Relaxed structures: Fm-3m Pd(111) on P63/mmc Ru(10-11)

4 cells of Pd(111) on 2 of Ru(10-11), with [10-1] along [1-210]; the film is strained by +1.9% and −2.1% in the plane and +0.3% along its normal. The learned potential PET-MAD placed the film on the substrate, for up to three pairs of terminations. DFT then relaxed up to 6 Å on each side of the interface, with the rest of the substrate held and the rest of the film rigid, and the same atoms of each slab alone.

The interface (Pd24Ru24), relaxed in r2SCAN+rVV10:
48
Lattice="2.6992 0 0 0 9.7305 0 0 0 38.4" pbc="T T F"
Ru 2.698 4.692 7.35
Ru 1.348 9.557 7.35
Ru 1.349 2.472 7.634
Ru 0 7.337 7.634
Ru 2.697 0.918 9.306
Ru 1.348 5.783 9.306
Ru 2.699 3.544 9.61
Ru 1.349 8.409 9.61
Ru 1.349 2.057 11.36
Ru 2.699 6.922 11.36
Ru 1.349 4.677 11.697
Ru 2.699 9.542 11.697
Ru 0 3.188 13.394
Ru 1.349 8.042 13.402
Ru 1.35 0.927 13.709
Ru 0 5.801 13.725
Ru 0.001 9.198 15.448
Ru 1.35 4.356 15.489
Ru 0.001 2.074 15.765
Ru 1.351 6.936 15.815
Ru 1.351 0.574 17.464
Ru 0.001 5.42 17.519
Ru 1.351 3.134 17.713
Ru 0.001 8.099 17.772
Pd 0.003 1.842 19.654
Pd 1.358 4.376 19.895
Pd 0.009 6.721 19.925
Pd 1.355 9.133 19.863
Pd 1.358 2.692 22.037
Pd 0.008 0.301 22.068
Pd 0.009 5.136 22.162
Pd 1.359 7.589 22.157
Pd 1.359 1.138 24.333
Pd 0.01 3.545 24.342
Pd 1.36 5.999 24.383
Pd 0.01 8.451 24.364
Pd 0.011 2.018 26.594
Pd 1.36 4.45 26.594
Pd 0.011 6.883 26.594
Pd 1.36 9.316 26.594
Pd 0.012 0.436 28.815
Pd 1.362 2.869 28.815
Pd 0.012 5.302 28.815
Pd 1.362 7.734 28.815
Pd 1.365 1.284 31.072
Pd 0.015 3.716 31.072
Pd 1.365 6.149 31.072
Pd 0.015 8.582 31.072

The strained slab of Fm-3m Pd(111) alone (Pd24), relaxed in r2SCAN+rVV10:
24
Lattice="2.6992 0 0 0 9.7305 0 0 0 25.6" pbc="T T F"
Pd 0.023 1.832 7.207
Pd 1.375 4.265 7.205
Pd 0.028 6.699 7.207
Pd 1.373 9.129 7.205
Pd 0.018 0.263 9.462
Pd 1.365 2.694 9.462
Pd 0.017 5.128 9.465
Pd 1.369 7.56 9.465
Pd 1.364 1.125 11.69
Pd 0.014 3.557 11.689
Pd 1.364 5.989 11.69
Pd 0.015 8.425 11.689
Pd 0.015 1.984 13.917
Pd 1.365 4.417 13.917
Pd 0.015 6.849 13.917
Pd 1.365 9.282 13.917
Pd 0.017 0.403 16.138
Pd 1.366 2.836 16.138
Pd 0.017 5.268 16.138
Pd 1.366 7.701 16.138
Pd 1.369 1.25 18.395
Pd 0.02 3.683 18.395
Pd 1.369 6.115 18.395
Pd 0.02 8.548 18.395
